Relaxed crystal structures

AgCuIn10S16 (P-4m2), relaxed in HSE06:
{"group": "P-4m2", "cell": {"a": 7.636, "c": 10.812}, "sites": [["Ag", "1a", 0, 0, 0], ["Cu", "1c", 0.5, 0.5, 0.5], ["In", "2g", 0, 0.5, 0.2504], ["In", "4j", 0.2662, 0, 0.3742], ["In", "4k", 0.2419, 0.5, 0.8632], ["S", "4j", 0.2308, 0, 0.6171], ["S", "4j", 0.2672, 0, 0.1374], ["S", "4k", 0.245, 0.5, 0.6244], ["S", "4k", 0.2668, 0.5, 0.1147]]}

CuHgInTe3 (Cm), relaxed in HSE06:
{"group": "Cm", "cell": {"a": 14.898, "b": 4.497, "c": 6.353, "beta": 115.21}, "sites": [["Cu", "2a", 0, 0, 0], ["Hg", "2a", 0.34, 0, 0.3237], ["In", "2a", 0.6627, 0, 0.6378], ["Te", "2a", 0.1563, 0, 0.906], ["Te", "2a", 0.5008, 0, 0.2051], ["Te", "2a", 0.8431, 0, 0.5994]]}

CuIn5Se4S4 (P-42m), relaxed in HSE06:
{"group": "P-42m", "cell": {"a": 5.711, "c": 11.436}, "sites": [["Cu", "1a", 0, 0, 0], ["In", "1b", 0.5, 0.5, 0.5], ["In", "4m", 0, 0.5, 0.2283], ["Se", "4n", 0.2289, 0.2289, 0.3774], ["S", "4n", 0.2478, 0.2478, 0.8922]]}

CuIn5Se4S4 (C2), relaxed in HSE06:
{"group": "C2", "cell": {"a": 8.089, "b": 11.468, "c": 8.076, "beta": 89.62}, "sites": [["Cu", "2a", 0, 0.25, 0], ["In", "2a", 0, 0.7625, 0], ["In", "2b", 0, 0.2353, 0.5], ["In", "2b", 0, 0.745, 0.5], ["In", "4c", 0.2361, -0.0008, 0.2351], ["S", "4c", -0.005, 0.1278, 0.2374], ["S", "4c", 0.7393, 0.8705, 1.0047], ["Se", "4c", 0.5222, 0.1099, 0.2434], ["Se", "4c", 0.7489, 0.8843, 0.4802]]}

CuInSeS (I212121), relaxed in HSE06:
{"group": "I2_12_12_1", "cell": {"a": 5.683, "b": 5.681, "c": 11.474}, "sites": [["Cu", "4c", 0, 0.25, 0.1395], ["In", "4c", 0, 0.25, 0.6272], ["Se", "4b", 0.25, 0.4698, 0], ["S", "4a", 0.2355, 0, 0.25]]}

Cu2In2TeS3 (C2), relaxed in HSE06:
{"group": "C2", "cell": {"a": 12.857, "b": 5.737, "c": 5.718, "beta": 116.58}, "sites": [["Cu", "4c", 0.138, 0, 0.4149], ["In", "4c", 0.1291, 0.4622, 0.8658], ["Te", "2a", 0, 0.7662, 0], ["S", "2b", 0, 0.205, 0.5], ["S", "4c", 0.2501, 0.727, 0.7344]]}

Cu2CdIn2Se5 (Cm), relaxed in HSE06:
{"group": "Cm", "cell": {"a": 21.715, "b": 4.177, "c": 5.882, "beta": 105.68}, "sites": [["Cu", "2a", 0, 0, 0], ["Cu", "2a", 0.1921, 0, 0.2014], ["Cd", "2a", 0.4012, 0, 0.4166], ["In", "2a", 0.5952, 0, 0.6098], ["In", "2a", 0.7938, 0, 0.8176], ["Se", "2a", 0.0958, 0, 0.3412], ["Se", "2a", 0.2898, 0, 0.5405], ["Se", "2a", 0.4993, 0, 0.7883], ["Se", "2a", 0.6951, 0, 0.9845], ["Se", "2a", 0.9014, 0, 0.1396]]}

Cu2CdIn2Se5 (C2221), relaxed in HSE06:
{"group": "C222_1", "cell": {"a": 29.623, "b": 5.89, "c": 5.884}, "sites": [["Cu", "4a", 0.9514, 0, 0], ["Cu", "4a", 0.3545, 0, 0], ["In", "4a", 0.549, 0, 0], ["In", "4a", 0.1469, 0, 0], ["Cd", "4a", 0.7498, 0, 0], ["Se", "4b", 0, 0.2289, 0.25], ["Se", "8c", 0.0976, 0.2485, 0.7286], ["Se", "8c", 0.1949, 0.2614, 0.2623]]}

CuHgInTe3 (C2221), relaxed in HSE06:
{"group": "C222_1", "cell": {"a": 19.158, "b": 6.341, "c": 6.35}, "sites": [["Cu", "4a", 0.921, 0, 0], ["In", "4a", 0.5815, 0, 0], ["Hg", "4a", 0.2501, 0, 0], ["Te", "4b", 0, 0.2258, 0.25], ["Te", "8c", 0.1601, 0.235, 0.7353]]}

CuInSeS (Cc), relaxed in HSE06:
{"group": "Cc", "cell": {"a": 8.046, "b": 8.049, "c": 6.985, "beta": 125.07}, "sites": [["Cu", "4a", 0.0125, 0.141, 0], ["In", "4a", 0.4939, 0.1209, -0.0008], ["S", "4a", 0.3653, 0.1333, 0.2493], ["Se", "4a", 0.8875, 0.1112, 0.2495]]}
